Relaxed structures from a DFT study of Ir(CH3C(O)CC(CH3)O) adsorbed on Ir(211)

They can include metastable forms and reference structures, such as a clean host or a free molecule. Learned potentials proposed many of the starting structures, and made any amorphous part.

A slab (C5H6Ir73O2), relaxed in rev-vdW-DF2 with the first 36 atoms held:
86
Lattice="10.5678 0 0 -2.1136 10.3543 0 0 0 27.5" pbc="T T F"
Ir 9.511 0.863 6
Ir 7.397 2.589 6
Ir 5.284 4.314 6
Ir 3.17 6.04 6
Ir 1.057 7.766 6
Ir -1.057 9.492 6
Ir 3.523 0 6.788
Ir 1.409 1.726 6.788
Ir -0.705 3.451 6.788
Ir 7.75 5.177 6.788
Ir 5.636 6.903 6.788
Ir 3.523 8.629 6.788
Ir 5.988 0.863 7.575
Ir 3.875 2.589 7.575
Ir 1.761 4.314 7.575
Ir -0.352 6.04 7.575
Ir 8.102 7.766 7.575
Ir 5.988 9.492 7.575
Ir 0 0 8.363
Ir 8.454 1.726 8.363
Ir 6.341 3.451 8.363
Ir 4.227 5.177 8.363
Ir 2.114 6.903 8.363
Ir 0 8.629 8.363
Ir 2.466 0.863 9.151
Ir 0.352 2.589 9.151
Ir 8.806 4.314 9.151
Ir 6.693 6.04 9.151
Ir 4.579 7.766 9.151
Ir 2.466 9.492 9.151
Ir 7.045 0 9.938
Ir 4.932 1.726 9.938
Ir 2.818 3.451 9.938
Ir 0.705 5.177 9.938
Ir -1.409 6.903 9.938
Ir 7.045 8.629 9.938
Ir 9.501 0.842 10.719
Ir 7.378 2.569 10.722
Ir 5.265 4.291 10.714
Ir 3.151 6.025 10.699
Ir 1.039 7.755 10.714
Ir -1.066 9.479 10.714
Ir 1.401 1.703 11.461
Ir 9.849 3.423 11.467
Ir 7.722 5.145 11.475
Ir 5.618 6.877 11.46
Ir 3.504 8.614 11.468
Ir 1.397 10.338 11.458
Ir 5.994 0.863 12.295
Ir 3.889 2.567 12.258
Ir 1.774 4.314 12.25
Ir -0.35 6.054 12.252
Ir 8.097 7.769 12.255
Ir 5.996 9.509 12.286
Ir 0.012 0.013 13.146
Ir 8.449 1.722 13.118
Ir 4.202 5.22 13.106
Ir 2.113 6.905 13.121
Ir 6.37 3.424 13.159
Ir 0.008 8.637 13.161
Ir 2.474 0.86 13.79
Ir 0.357 2.581 13.786
Ir 8.832 4.302 13.792
Ir 4.58 7.76 13.778
Ir 2.439 9.482 13.773
Ir 6.671 6.005 13.858
Ir 2.772 3.43 14.511
Ir 0.659 5.109 14.498
Ir 9.108 6.822 14.499
Ir 7.013 8.533 14.495
Ir 4.891 10.278 14.537
Ir 4.941 1.694 14.688
Ir 5.166 4.273 15.255
O 4.722 10.111 16.535
C 5.25 1.503 16.691
O 4.743 3.763 17.146
C 6.055 0.49 17.261
C 4.724 2.526 17.531
C 6.2 0.185 18.732
H 3.109 2.901 18.836
C 4.047 2.328 18.857
H 4.971 9.906 18.866
H 3.821 1.278 19.062
H 3.209 9.988 19.105
H 6.317 1.092 19.338
H 4.658 2.738 19.677

A slab (C5H6Ir73O2), relaxed in rev-vdW-DF2 with the first 36 atoms held:
86
Lattice="10.5678 0 0 -2.1136 10.3543 0 0 0 27.5" pbc="T T F"
Ir 9.511 0.863 6
Ir 7.397 2.589 6
Ir 5.284 4.314 6
Ir 3.17 6.04 6
Ir 1.057 7.766 6
Ir -1.057 9.492 6
Ir 3.523 0 6.788
Ir 1.409 1.726 6.788
Ir -0.705 3.451 6.788
Ir 7.75 5.177 6.788
Ir 5.636 6.903 6.788
Ir 3.523 8.629 6.788
Ir 5.988 0.863 7.575
Ir 3.875 2.589 7.575
Ir 1.761 4.314 7.575
Ir -0.352 6.04 7.575
Ir 8.102 7.766 7.575
Ir 5.988 9.492 7.575
Ir 0 0 8.363
Ir 8.454 1.726 8.363
Ir 6.341 3.451 8.363
Ir 4.227 5.177 8.363
Ir 2.114 6.903 8.363
Ir 0 8.629 8.363
Ir 2.466 0.863 9.151
Ir 0.352 2.589 9.151
Ir 8.806 4.314 9.151
Ir 6.693 6.04 9.151
Ir 4.579 7.766 9.151
Ir 2.466 9.492 9.151
Ir 7.045 0 9.938
Ir 4.932 1.726 9.938
Ir 2.818 3.451 9.938
Ir 0.705 5.177 9.938
Ir -1.409 6.903 9.938
Ir 7.045 8.629 9.938
Ir 9.494 0.845 10.726
Ir 7.387 2.572 10.717
Ir 5.271 4.299 10.715
Ir 3.161 6.023 10.715
Ir 1.046 7.748 10.727
Ir -1.075 9.474 10.715
Ir 1.387 1.704 11.458
Ir 9.847 3.425 11.455
Ir 7.737 5.156 11.458
Ir 5.606 6.88 11.489
Ir 3.509 8.6 11.475
Ir 1.395 10.341 11.454
Ir 1.753 4.311 12.232
Ir 6.005 0.866 12.264
Ir 3.868 2.598 12.259
Ir -0.355 6.047 12.254
Ir 8.087 7.785 12.273
Ir 5.982 9.484 12.281
Ir 0.007 0.008 13.138
Ir 6.339 3.454 13.124
Ir 2.09 6.942 13.111
Ir -0.01 8.632 13.125
Ir 8.441 1.728 13.162
Ir 4.27 5.179 13.167
Ir 2.442 0.848 13.777
Ir 0.35 2.578 13.781
Ir 8.803 4.292 13.78
Ir 6.731 6.01 13.788
Ir 2.4 9.532 13.781
Ir 4.568 7.726 14.007
Ir 4.854 1.693 14.498
Ir 2.793 3.438 14.536
Ir 0.645 5.125 14.521
Ir 9.141 6.818 14.495
Ir 7.061 8.579 14.529
Ir 4.836 10.309 14.547
Ir 3.013 5.898 15.28
C 4.368 8.725 15.901
O 2.462 7.429 16.528
O 6.658 8.435 16.52
C 3 8.589 16.473
C 5.434 8.566 16.872
H 1.286 9.804 16.911
H 4.964 0.265 17.203
C 2.316 9.663 17.272
H 2.25 9.337 18.324
C 5.181 8.532 18.351
H 4.43 7.767 18.602
H 4.795 9.503 18.696
H 6.117 8.314 18.877

A slab (C5H6Ir73O2), relaxed in rev-vdW-DF2 with the first 36 atoms held:
86
Lattice="10.5678 0 0 -2.1136 10.3543 0 0 0 27.5" pbc="T T F"
Ir 9.511 0.863 6
Ir 7.397 2.589 6
Ir 5.284 4.314 6
Ir 3.17 6.04 6
Ir 1.057 7.766 6
Ir -1.057 9.492 6
Ir 3.523 0 6.788
Ir 1.409 1.726 6.788
Ir -0.705 3.451 6.788
Ir 7.75 5.177 6.788
Ir 5.636 6.903 6.788
Ir 3.523 8.629 6.788
Ir 5.988 0.863 7.575
Ir 3.875 2.589 7.575
Ir 1.761 4.314 7.575
Ir -0.352 6.04 7.575
Ir 8.102 7.766 7.575
Ir 5.988 9.492 7.575
Ir 0 0 8.363
Ir 8.454 1.726 8.363
Ir 6.341 3.451 8.363
Ir 4.227 5.177 8.363
Ir 2.114 6.903 8.363
Ir 0 8.629 8.363
Ir 2.466 0.863 9.151
Ir 0.352 2.589 9.151
Ir 8.806 4.314 9.151
Ir 6.693 6.04 9.151
Ir 4.579 7.766 9.151
Ir 2.466 9.492 9.151
Ir 7.045 0 9.938
Ir 4.932 1.726 9.938
Ir 2.818 3.451 9.938
Ir 0.705 5.177 9.938
Ir -1.409 6.903 9.938
Ir 7.045 8.629 9.938
Ir 9.499 0.845 10.708
Ir 7.384 2.567 10.704
Ir 5.271 4.295 10.713
Ir 3.151 6.019 10.712
Ir 1.043 7.75 10.706
Ir -1.064 9.482 10.707
Ir 1.398 1.7 11.478
Ir 9.854 3.426 11.461
Ir 7.732 5.153 11.464
Ir 5.616 6.88 11.464
Ir 3.501 8.615 11.459
Ir 1.386 10.339 11.474
Ir 8.1 7.77 12.248
Ir 5.973 0.889 12.281
Ir 3.868 2.581 12.267
Ir 1.793 4.304 12.292
Ir -0.34 6.046 12.262
Ir 5.991 9.505 12.264
Ir 10.551 0.002 13.118
Ir 8.451 1.732 13.12
Ir 6.39 3.43 13.126
Ir 4.212 5.225 13.102
Ir 2.123 6.901 13.122
Ir 0.007 8.612 13.108
Ir 2.424 0.808 13.802
Ir 0.33 2.591 13.782
Ir 8.828 4.305 13.792
Ir 4.566 7.796 13.794
Ir 2.476 9.483 13.777
Ir 6.684 6.022 13.855
Ir 0.645 5.121 14.513
Ir 9.107 6.833 14.496
Ir 6.983 8.569 14.499
Ir 4.878 10.305 14.515
Ir 4.892 1.695 14.635
Ir 2.746 3.411 14.669
Ir 5.268 4.339 15.221
O 2.094 0.226 15.788
C 3.478 2.094 16.199
C 2.718 0.945 16.625
C 3.484 3.322 16.944
O 4.616 4.046 17.033
H 1.479 3.215 17.759
C 2.432 3.726 17.939
H 2.269 4.81 17.874
C 2.676 0.501 18.056
H 0.637 9.76 18.096
H 1.707 0.78 18.5
H 3.481 0.956 18.645
H 2.784 3.501 18.961

A slab (C5H6Ir73O2), relaxed in rev-vdW-DF2 with the first 36 atoms held:
86
Lattice="10.5678 0 0 -2.1136 10.3543 0 0 0 27.5" pbc="T T F"
Ir 9.511 0.863 6
Ir 7.397 2.589 6
Ir 5.284 4.314 6
Ir 3.17 6.04 6
Ir 1.057 7.766 6
Ir -1.057 9.492 6
Ir 3.523 0 6.788
Ir 1.409 1.726 6.788
Ir -0.705 3.451 6.788
Ir 7.75 5.177 6.788
Ir 5.636 6.903 6.788
Ir 3.523 8.629 6.788
Ir 5.988 0.863 7.575
Ir 3.875 2.589 7.575
Ir 1.761 4.314 7.575
Ir -0.352 6.04 7.575
Ir 8.102 7.766 7.575
Ir 5.988 9.492 7.575
Ir 0 0 8.363
Ir 8.454 1.726 8.363
Ir 6.341 3.451 8.363
Ir 4.227 5.177 8.363
Ir 2.114 6.903 8.363
Ir 0 8.629 8.363
Ir 2.466 0.863 9.151
Ir 0.352 2.589 9.151
Ir 8.806 4.314 9.151
Ir 6.693 6.04 9.151
Ir 4.579 7.766 9.151
Ir 2.466 9.492 9.151
Ir 7.045 0 9.938
Ir 4.932 1.726 9.938
Ir 2.818 3.451 9.938
Ir 0.705 5.177 9.938
Ir -1.409 6.903 9.938
Ir 7.045 8.629 9.938
Ir 9.501 0.842 10.724
Ir 7.376 2.574 10.723
Ir 5.274 4.297 10.711
Ir 3.161 6.023 10.726
Ir 1.047 7.751 10.717
Ir -1.068 9.475 10.723
Ir 1.399 1.705 11.447
Ir 9.847 3.424 11.463
Ir 7.724 5.162 11.485
Ir 5.617 6.875 11.479
Ir 3.514 8.607 11.489
Ir 1.397 10.333 11.453
Ir 3.873 2.575 12.228
Ir 1.762 4.316 12.248
Ir 5.999 0.862 12.288
Ir -0.353 6.057 12.262
Ir 8.093 7.755 12.254
Ir 5.988 9.494 12.27
Ir 8.45 1.725 13.11
Ir 6.387 3.437 13.14
Ir 4.209 5.206 13.096
Ir 2.123 6.905 13.126
Ir 0.004 0.012 13.152
Ir 0.011 8.637 13.157
Ir 2.451 0.845 13.776
Ir 0.346 2.57 13.776
Ir 8.834 4.304 13.792
Ir 2.435 9.483 13.771
Ir 4.583 7.776 13.892
Ir 6.698 5.989 14.012
Ir 4.868 1.712 14.538
Ir 2.761 3.396 14.524
Ir 0.67 5.095 14.5
Ir -1.388 6.838 14.5
Ir 7.022 8.617 14.496
Ir 4.861 10.337 14.555
Ir 5.079 4.183 15.246
C 5.707 7.709 15.831
C 6.302 6.369 16.153
O 4.646 9.727 16.503
O 5.412 5.412 16.675
H 8.333 7.047 16.663
C 4.981 8.517 16.776
H 7.977 5.317 17.035
C 7.557 6.332 17.017
H 3.67 7.319 17.934
H 7.312 6.623 18.055
C 4.525 7.995 18.102
H 5.301 7.402 18.602
H 4.205 8.827 18.74

A slab (C5H6Ir73O2), relaxed in rev-vdW-DF2 with the first 36 atoms held:
86
Lattice="10.5678 0 0 -2.1136 10.3543 0 0 0 27.5" pbc="T T F"
Ir 9.511 0.863 6
Ir 7.397 2.589 6
Ir 5.284 4.314 6
Ir 3.17 6.04 6
Ir 1.057 7.766 6
Ir -1.057 9.492 6
Ir 3.523 0 6.788
Ir 1.409 1.726 6.788
Ir -0.705 3.451 6.788
Ir 7.75 5.177 6.788
Ir 5.636 6.903 6.788
Ir 3.523 8.629 6.788
Ir 5.988 0.863 7.575
Ir 3.875 2.589 7.575
Ir 1.761 4.314 7.575
Ir -0.352 6.04 7.575
Ir 8.102 7.766 7.575
Ir 5.988 9.492 7.575
Ir 0 0 8.363
Ir 8.454 1.726 8.363
Ir 6.341 3.451 8.363
Ir 4.227 5.177 8.363
Ir 2.114 6.903 8.363
Ir 0 8.629 8.363
Ir 2.466 0.863 9.151
Ir 0.352 2.589 9.151
Ir 8.806 4.314 9.151
Ir 6.693 6.04 9.151
Ir 4.579 7.766 9.151
Ir 2.466 9.492 9.151
Ir 7.045 0 9.938
Ir 4.932 1.726 9.938
Ir 2.818 3.451 9.938
Ir 0.705 5.177 9.938
Ir -1.409 6.903 9.938
Ir 7.045 8.629 9.938
Ir 9.498 0.844 10.711
Ir 7.387 2.565 10.715
Ir 5.269 4.292 10.711
Ir 3.149 6.022 10.713
Ir 1.047 7.751 10.71
Ir -1.066 9.472 10.717
Ir 1.392 1.698 11.463
Ir 9.842 3.428 11.47
Ir 7.734 5.147 11.474
Ir 5.613 6.883 11.462
Ir 3.499 8.609 11.459
Ir 1.393 10.334 11.459
Ir 5.974 0.866 12.249
Ir 3.877 2.598 12.279
Ir 1.776 4.313 12.281
Ir -0.344 6.041 12.252
Ir 8.117 7.776 12.256
Ir 5.984 9.506 12.254
Ir 10.562 0.005 13.128
Ir 6.334 3.485 13.111
Ir 4.24 5.177 13.088
Ir 0.004 8.636 13.145
Ir 8.49 1.729 13.163
Ir 2.122 6.903 13.157
Ir 2.451 0.854 13.784
Ir 0.377 2.584 13.79
Ir 6.679 6.067 13.788
Ir 4.57 7.766 13.783
Ir 2.467 9.448 13.779
Ir 8.802 4.294 13.868
Ir 2.791 3.42 14.55
Ir 0.638 5.127 14.498
Ir 9.092 6.839 14.501
Ir 6.99 8.564 14.5
Ir 4.921 10.309 14.515
Ir 4.822 1.595 14.593
Ir 7.292 2.522 15.297
O 3.587 4.019 16.313
C 5.34 2.41 16.389
C 4.663 3.586 16.864
C 6.508 1.864 17.132
H 3.718 10.179 17.289
O 7.488 2.732 17.378
H 7.553 0.093 17.759
C 6.538 0.512 17.773
H 5.929 5.048 17.763
C 5.114 4.369 18.062
H 4.277 4.964 18.445
H 6.231 0.63 18.828
H 5.515 3.717 18.849
